Relaxed structures: bilayer TaIrTe4

The layers stand free in vacuum.

One layer alone (2 Ir, 2 Ta and 8 Te atoms), relaxed in r2SCAN+rVV10:
12
Lattice="3.7909 0 0 0 12.5054 0 0 0 25.92" pbc="T T F"
Te 1.895 8.488 14.341
Te 1.895 2.447 14.485
Te 0 11.714 14.868
Te 0 5.466 14.999
Ta 0 9.161 16.233
Ir 0 3.111 16.305
Ta 1.895 0.67 16.443
Ir 1.895 6.719 16.372
Te 1.895 4.365 17.677
Te 1.895 10.622 17.809
Te 0 7.383 18.191
Te 0 1.343 18.335
